Relaxed structures from a DFT study of Ga on Si's site next to O on C's site in SiC (P63mc); 4H polytype

They can include metastable forms, forms that only their symmetry keeps from distorting, and reference structures, such as a clean host or a free molecule. Many lattices were held, and may come from another functional. Learned potentials proposed many of the starting structures, and made any amorphous part.

A supercell with the defect (47 C, 1 Ga, 1 O and 47 Si atoms, charge -1), relaxed in HSE06:
96
Lattice="9.2337 5.3311 0 -9.2337 5.3311 0 0 5.3311 10.0772" pbc="T T T"
Si -1.514 2.686 0.033
Si 4.63 2.681 0.005
Si -9.201 5.34 0.025
Si 0.004 5.338 0.002
Si 6.193 5.342 0.007
Si -1.527 8.008 0.014
C -1.541 2.688 1.923
C 1.539 2.667 1.886
C -6.167 5.332 1.871
C -3.086 5.336 1.882
C -0.004 5.333 1.902
C 3.08 5.33 1.87
C 6.154 5.347 1.91
C -4.634 8 1.896
C -1.522 7.996 1.903
C 1.54 7.995 1.886
C 4.618 7.978 1.856
C 0.007 10.657 1.911
Si 0.002 1.777 2.523
Si -4.64 4.426 2.47
Si 1.54 4.442 2.518
Si 4.616 4.449 2.518
Si -1.55 4.458 2.544
Si -6.16 7.106 2.519
Si -3.081 7.125 2.497
Si 0.004 7.108 2.535
Si 3.076 7.102 2.507
Si 6.156 7.114 2.534
Si -1.54 9.773 2.532
Si 1.537 9.767 2.524
C 4.56 9.746 4.334
C 1.528 4.438 4.414
C -6.164 7.1 4.412
C -3.094 7.127 4.382
C -0.005 7.101 4.426
C 3.066 7.1 4.395
C 6.151 7.113 4.424
C -4.63 9.782 4.41
C -1.551 9.762 4.427
C 1.519 9.763 4.411
C 0 12.436 4.406
C -1.586 4.468 4.463
Si -3.189 5.356 4.905
Si 3.068 5.336 5.041
Si -7.7 7.993 5.043
Si -4.629 8.011 5.024
Si 1.534 7.99 5.044
Si 4.599 7.995 5.039
Si 3.049 10.649 5.025
Si -3.084 10.665 5.046
Si -0.015 10.657 5.044
Si -0.009 5.333 5.067
Si -1.548 7.979 5.057
Si 7.698 7.995 5.051
O 5.607 10.764 6.519
C 0.076 5.318 6.936
C -1.547 7.946 6.942
C -4.623 8.019 6.913
C 1.529 7.99 6.929
C 4.571 8.003 6.894
C -0.019 10.639 6.93
C -6.135 10.671 6.927
C -3.071 10.663 6.93
C 3.009 10.659 6.917
C -1.431 13.287 6.892
C 1.565 13.322 6.928
Si -6.153 8.903 7.549
Si 3.072 8.879 7.541
Si -4.605 11.583 7.543
Si -1.528 11.559 7.55
Si 4.508 11.592 7.487
Si 0.029 14.21 7.548
Si 1.563 6.222 7.556
Si -3.066 8.875 7.553
Si -0.017 8.853 7.558
Ga 6.24 8.942 7.598
Si 1.504 11.547 7.553
Si -1.454 6.148 7.677
C -6.144 8.89 9.446
C 3.085 8.888 9.442
C 4.649 11.539 9.383
C -4.604 11.566 9.446
C 1.559 6.226 9.451
C -3.061 8.888 9.451
C 0.01 8.897 9.458
C -1.528 11.562 9.453
C 1.544 11.557 9.452
C 0.011 14.229 9.452
C -1.478 6.254 9.557
C 6.17 8.901 9.579
Si -4.6 7.987 10.043
Si 3.093 10.66 10.049
Si 1.548 8.001 10.07
Si -6.143 10.673 10.061
Si -3.068 10.672 10.062
Si 1.544 13.335 10.07

A supercell with the defect (47 C, 1 Ga, 1 O and 47 Si atoms, charge -1), relaxed in PBEsol:
96
Lattice="9.2337 5.3311 0 -9.2337 5.3311 0 0 5.3311 10.0772" pbc="T T T"
Si 4.604 2.675 0.011
Si 6.146 5.336 0.019
Si -1.544 8.007 0.013
C -1.55 2.669 1.888
C 1.534 2.668 1.882
C -6.166 5.333 1.888
C -3.087 5.338 1.879
C -0.006 5.335 1.89
C 3.073 5.331 1.877
C 6.15 5.343 1.909
C -4.637 7.997 1.899
C -1.531 7.996 1.902
C 1.532 7.998 1.881
C 4.616 8.001 1.888
C -0.009 10.663 1.879
Si -0.002 1.775 2.507
Si -4.623 4.446 2.516
Si -1.547 4.447 2.516
Si 1.536 4.442 2.516
Si 4.61 4.444 2.523
Si -6.166 7.108 2.524
Si -3.084 7.117 2.507
Si 0 7.108 2.526
Si 3.071 7.107 2.507
Si 6.151 7.114 2.533
Si -1.542 9.775 2.526
Si 1.532 9.773 2.516
C -1.539 4.437 4.417
C 1.542 4.435 4.408
C -6.153 7.098 4.418
C -3.078 7.105 4.406
C 0.002 7.099 4.419
C 3.072 7.096 4.392
C 6.158 7.107 4.423
C -4.619 9.773 4.412
C -1.534 9.773 4.415
C 1.541 9.765 4.407
C 4.62 9.772 4.419
C 0.01 12.427 4.394
Si -3.078 5.335 4.953
Si 0.002 5.319 5.034
Si 3.074 5.327 5.037
Si -7.696 7.993 5.038
Si -4.616 8.005 5.035
Si -1.541 8.005 5.036
Si 1.544 7.994 5.039
Si 4.601 7.986 5.04
Si 7.711 7.986 5.04
Si -3.079 10.657 5.043
Si 0.005 10.656 5.038
Si 3.073 10.65 5.036
O -3.093 5.516 6.826
C -0.021 5.319 6.916
C -4.619 8.005 6.918
C -1.549 8.011 6.917
C 1.516 7.99 6.921
C 4.522 7.954 6.885
C 0.007 10.649 6.924
C -6.176 10.653 6.924
C -3.083 10.673 6.926
C 3.091 10.659 6.921
C -1.454 13.285 6.887
C 1.552 13.324 6.921
Si -3.085 8.899 7.537
Si 3.06 8.87 7.536
Si -4.64 11.557 7.548
Si -1.531 11.555 7.55
Si 0.006 14.199 7.539
Si 1.516 6.223 7.553
Si -1.471 6.291 7.582
Ga 6.146 8.752 7.598
Si -6.164 8.879 7.55
Si -0.007 8.879 7.552
Si 1.544 11.557 7.552
Si 4.544 11.613 7.583
C -1.559 6.228 9.445
C 1.526 6.228 9.445
C -6.164 8.895 9.447
C -3.088 8.9 9.438
C -0.013 8.896 9.448
C 3.067 8.895 9.437
C -4.633 11.565 9.444
C -1.546 11.565 9.448
C 1.528 11.558 9.445
C 4.613 11.562 9.446
C -0.009 14.227 9.439
C 6.146 8.904 9.553
Si -0.007 5.338 10.066
Si -4.622 8.011 10.075
Si -1.55 8.01 10.075
Si 1.53 8.003 10.067
Si -6.165 10.674 10.07
Si -3.088 10.68 10.059
Si -0.011 10.673 10.072
Si 3.066 10.667 10.064
Si 1.53 13.335 10.067

A supercell with the defect (47 C, 1 Ga, 1 O and 47 Si atoms, charge -1), relaxed in RPBE:
96
Lattice="9.2337 5.3311 0 -9.2337 5.3311 0 0 5.3311 10.0772" pbc="T T T"
Si 0.011 0.01 0.004
Si -1.535 2.688 0.015
Si 4.612 2.678 0.008
Si 6.159 5.34 0.015
Si -1.537 8.009 0.013
C -1.549 2.677 1.903
C 1.536 2.668 1.882
C -6.167 5.332 1.885
C -3.089 5.336 1.879
C -0.007 5.334 1.896
C 3.076 5.33 1.87
C 6.15 5.345 1.908
C -4.635 7.997 1.898
C -1.531 7.997 1.903
C 1.533 7.997 1.881
C 4.616 7.993 1.876
C -0.005 10.661 1.89
Si -0.001 1.777 2.511
Si -4.63 4.439 2.504
Si 1.537 4.442 2.516
Si 4.611 4.445 2.522
Si -1.552 4.453 2.529
Si -6.165 7.106 2.524
Si -3.084 7.115 2.508
Si 0 7.109 2.53
Si 3.071 7.104 2.504
Si 6.151 7.114 2.534
Si -1.542 9.776 2.528
Si 1.532 9.771 2.519
C -1.563 4.448 4.435
C 1.534 4.436 4.407
C -6.16 7.098 4.416
C -3.086 7.106 4.405
C -0.005 7.1 4.421
C 3.064 7.094 4.388
C 6.152 7.109 4.424
C -4.626 9.775 4.411
C -1.542 9.773 4.416
C 1.529 9.765 4.406
C 4.597 9.763 4.395
C 0.004 12.431 4.396
Si -3.121 5.337 4.956
Si -0.007 5.32 5.039
Si 3.069 5.329 5.038
Si -7.701 7.994 5.039
Si -4.622 8.006 5.033
Si -1.548 8.002 5.038
Si 1.539 7.994 5.039
Si 4.592 7.985 5.035
Si 7.705 7.989 5.042
Si 3.061 10.648 5.032
Si -3.084 10.658 5.045
Si -0.003 10.658 5.039
O 5.954 10.766 6.745
C 0.013 5.31 6.915
C -4.618 8.001 6.917
C -1.545 8.023 6.913
C 1.519 7.991 6.92
C 4.521 7.956 6.882
C -6.165 10.654 6.925
C -3.08 10.671 6.928
C 0.006 10.653 6.927
C 3.069 10.657 6.917
C -1.448 13.286 6.887
C 1.557 13.325 6.922
Si -6.159 8.883 7.549
Si -3.082 8.894 7.539
Si 3.059 8.871 7.533
Si -4.634 11.558 7.545
Si 4.549 11.592 7.543
Si 0.013 14.199 7.54
Si 1.526 6.224 7.556
Si -1.355 6.338 7.643
Ga 6.153 8.778 7.592
Si -0.004 8.875 7.555
Si -1.528 11.555 7.55
Si 1.537 11.558 7.551
C 1.54 6.227 9.447
C -6.155 8.893 9.446
C -3.077 8.897 9.44
C 3.073 8.892 9.435
C -4.622 11.566 9.444
C -1.539 11.566 9.45
C 1.536 11.56 9.447
C 4.629 11.553 9.418
C -0.002 14.23 9.442
C -1.531 6.239 9.486
C -0.004 8.9 9.451
C 6.155 8.908 9.558
Si -4.612 8.003 10.061
Si 1.536 8.002 10.067
Si -6.156 10.673 10.068
Si -3.081 10.677 10.059
Si -0.004 10.674 10.075
Si 3.078 10.664 10.055
Si 1.536 13.336 10.067

A supercell with the defect (47 C, 1 Ga, 1 O and 47 Si atoms, charge -1), relaxed in r2SCAN:
96
Lattice="9.2337 5.3311 0 -9.2337 5.3311 0 0 5.3311 10.0772" pbc="T T T"
Si -1.517 2.679 0.031
Si 4.631 2.679 0.005
Si -9.204 5.335 0.027
Si 0.003 5.334 0.003
Si 6.189 5.333 0.011
Si -1.529 8.005 0.014
C -1.54 2.686 1.92
C 1.539 2.666 1.885
C -6.166 5.333 1.87
C -3.085 5.336 1.881
C -0.004 5.332 1.901
C 3.08 5.332 1.87
C 6.153 5.348 1.909
C -4.633 8.001 1.893
C -1.522 7.995 1.901
C 1.54 7.994 1.885
C 4.617 7.979 1.855
C 0.007 10.657 1.908
Si 0.002 1.778 2.524
Si -4.64 4.426 2.469
Si 1.539 4.442 2.518
Si -1.55 4.457 2.544
Si 4.616 4.45 2.518
Si -6.16 7.107 2.518
Si -3.082 7.128 2.493
Si 0.003 7.108 2.533
Si 3.076 7.104 2.508
Si 6.155 7.115 2.534
Si -1.541 9.773 2.53
Si 1.536 9.768 2.522
C 4.561 9.748 4.333
C 1.528 4.44 4.414
C -6.165 7.103 4.411
C -3.095 7.135 4.372
C -0.005 7.102 4.425
C 3.068 7.105 4.398
C 6.151 7.115 4.424
C -4.63 9.785 4.41
C -1.551 9.762 4.428
C 1.519 9.766 4.409
C -0.001 12.438 4.406
C -1.589 4.473 4.467
Si -3.193 5.367 4.897
Si 3.07 5.339 5.041
Si -7.7 7.993 5.043
Si -4.631 8.014 5.023
Si 1.534 7.991 5.045
Si 4.605 8 5.045
Si -3.083 10.666 5.046
Si -0.015 10.657 5.045
Si 3.049 10.651 5.024
Si -0.007 5.334 5.069
Si -1.55 7.974 5.057
Si 7.696 7.995 5.056
O 5.595 10.827 6.5
C 0.085 5.316 6.938
C -1.557 7.921 6.946
C -4.631 8.03 6.914
C 1.532 7.992 6.929
C 4.59 8.019 6.899
C -0.018 10.628 6.93
C -6.129 10.677 6.927
C -3.069 10.66 6.931
C 3.004 10.657 6.915
C -1.427 13.278 6.893
C 1.566 13.318 6.929
Si 3.08 8.879 7.543
Si -4.596 11.591 7.544
Si 4.49 11.603 7.485
Si 0.032 14.203 7.548
Si 1.569 6.223 7.557
Si -0.019 8.845 7.559
Si -6.153 8.908 7.551
Si -3.068 8.868 7.556
Ga 6.282 8.999 7.605
Si 1.501 11.539 7.554
Si -1.53 11.554 7.551
Si -1.466 6.093 7.676
C -6.145 8.887 9.446
C 3.085 8.885 9.443
C 4.648 11.536 9.38
C -4.603 11.563 9.447
C 1.558 6.223 9.452
C -3.062 8.883 9.453
C 0.009 8.89 9.458
C -1.528 11.556 9.453
C 1.543 11.553 9.452
C 0.011 14.223 9.452
C -1.483 6.245 9.554
C 6.171 8.894 9.587
Si -4.601 7.986 10.046
Si 1.548 7.999 10.072
Si -6.143 10.671 10.063
Si -3.068 10.669 10.064
Si 3.091 10.657 10.051
Si 1.543 13.332 10.071
